Relaxed structures from a DFT study of Hf(NH)I adsorbed on Hf/N-terminated HfN(100)

They can include metastable forms and reference structures, such as a clean host or a free molecule. Learned potentials proposed many of the starting structures, and made any amorphous part.

A slab (HHf41IN41), relaxed in rev-vdW-DF2 with the first 40 atoms held:
84
Lattice="10.1277 0 0 0 10.1277 0 0 0 22.5" pbc="T T F"
N 0.01 0 6
Hf 5.074 0 6
N 3.048 1.013 6
Hf 8.112 1.013 6
Hf 1.023 2.026 6
N 6.087 2.026 6
Hf 4.061 3.038 6
N 9.125 3.038 6
N 2.035 4.051 6
Hf 7.099 4.051 6
Hf 0.01 5.064 6
N 5.074 5.064 6
Hf 3.048 6.077 6
N 8.112 6.077 6
N 1.023 7.089 6
Hf 6.087 7.089 6
N 4.061 8.102 6
Hf 9.125 8.102 6
Hf 2.035 9.115 6
N 7.099 9.115 6
Hf 0.01 0 8.265
N 5.074 0 8.265
Hf 3.048 1.013 8.265
N 8.112 1.013 8.265
N 1.023 2.026 8.265
Hf 6.087 2.026 8.265
N 4.061 3.038 8.265
Hf 9.125 3.038 8.265
Hf 2.035 4.051 8.265
N 7.099 4.051 8.265
N 0.01 5.064 8.265
Hf 5.074 5.064 8.265
N 3.048 6.077 8.265
Hf 8.112 6.077 8.265
Hf 1.023 7.089 8.265
N 6.087 7.089 8.265
Hf 4.061 8.102 8.265
N 9.125 8.102 8.265
N 2.035 9.115 8.265
Hf 7.099 9.115 8.265
Hf 8.113 1.012 10.51
Hf 1.035 2.038 10.523
Hf 4.051 3.066 10.525
Hf 7.081 4.063 10.526
Hf 0.041 5.079 10.517
Hf 6.059 7.082 10.524
Hf 9.145 8.09 10.521
Hf 2.04 9.083 10.519
Hf 5.064 10.114 10.524
N 0.016 0.001 10.559
N 3.05 1.009 10.563
N 6.083 2.022 10.556
N 9.123 3.047 10.558
N 2.037 4.057 10.567
N 5.064 5.07 10.555
Hf 3.041 6.081 10.643
N 8.114 6.077 10.557
N 1.019 7.09 10.574
N 4.056 8.099 10.567
N 7.103 9.111 10.558
Hf 0.009 0.022 12.701
Hf 3.052 1.014 12.704
Hf 6.087 2.017 12.705
Hf 9.108 3.032 12.698
Hf 8.101 6.071 12.699
Hf 7.117 9.121 12.702
N 8.111 1.013 12.842
N 4.071 3.014 12.8
Hf 2.012 3.979 12.809
N 7.137 4.033 12.808
Hf 5.143 5.028 12.798
N 10.11 5.045 12.764
N 6.111 7.105 12.797
N 9.106 8.115 12.836
Hf 4.107 8.164 12.809
N 2.03 9.145 12.767
N 5.082 0.014 12.861
N 1.017 2.011 12.86
N 3.039 6.08 12.857
Hf 0.954 7.125 12.939
Hf 3.017 6.093 14.931
N 1.248 6.968 15.04
H 0.584 7.276 15.753
I 5.458 4.881 15.867

A slab (HHf41IN41), relaxed in rev-vdW-DF2 with the first 40 atoms held:
84
Lattice="10.1277 0 0 0 10.1277 0 0 0 22.5" pbc="T T F"
N 0.01 0 6
Hf 5.074 0 6
N 3.048 1.013 6
Hf 8.112 1.013 6
Hf 1.023 2.026 6
N 6.087 2.026 6
Hf 4.061 3.038 6
N 9.125 3.038 6
N 2.035 4.051 6
Hf 7.099 4.051 6
Hf 0.01 5.064 6
N 5.074 5.064 6
Hf 3.048 6.077 6
N 8.112 6.077 6
N 1.023 7.089 6
Hf 6.087 7.089 6
N 4.061 8.102 6
Hf 9.125 8.102 6
Hf 2.035 9.115 6
N 7.099 9.115 6
Hf 0.01 0 8.265
N 5.074 0 8.265
Hf 3.048 1.013 8.265
N 8.112 1.013 8.265
N 1.023 2.026 8.265
Hf 6.087 2.026 8.265
N 4.061 3.038 8.265
Hf 9.125 3.038 8.265
Hf 2.035 4.051 8.265
N 7.099 4.051 8.265
N 0.01 5.064 8.265
Hf 5.074 5.064 8.265
N 3.048 6.077 8.265
Hf 8.112 6.077 8.265
Hf 1.023 7.089 8.265
N 6.087 7.089 8.265
Hf 4.061 8.102 8.265
N 9.125 8.102 8.265
N 2.035 9.115 8.265
Hf 7.099 9.115 8.265
Hf 8.12 1.018 10.517
Hf 1.017 2.053 10.522
Hf 4.042 3.047 10.519
Hf 7.119 4.062 10.511
Hf 3.015 6.067 10.526
Hf 6.098 7.082 10.522
Hf 9.137 8.069 10.516
Hf 2.024 9.093 10.522
Hf 5.077 10.124 10.514
N 3.046 1.004 10.563
N 6.081 2.032 10.553
N 9.129 3.048 10.578
N 2.034 4.056 10.559
N 5.069 5.061 10.56
N 8.119 6.074 10.591
N 1.024 7.098 10.567
N 4.059 8.097 10.56
N 7.11 9.11 10.559
N 0.012 10.126 10.561
Hf 0.026 5.074 10.651
Hf 0.006 0.01 12.699
Hf 3.054 0.997 12.71
Hf 6.077 2.017 12.697
Hf 5.074 5.056 12.699
Hf 4.084 8.104 12.703
Hf 7.098 9.126 12.704
N 1.022 1.992 12.781
N 4.102 3.019 12.806
Hf 9.081 3.002 12.781
Hf 2.096 3.977 12.815
N 7.061 4.032 12.778
N 3.086 6.082 12.778
Hf 8.037 6.063 12.822
N 9.105 8.119 12.766
N 2.046 9.13 12.825
N 5.074 10.124 12.847
N 8.106 0.999 12.852
N 0.031 5.08 12.865
Hf 1.048 7.145 12.925
N 6.077 7.087 12.852
Hf 0.178 5.029 14.957
N 0.813 6.891 15.009
H 1.064 7.48 15.808
I 2.23 3.266 15.926
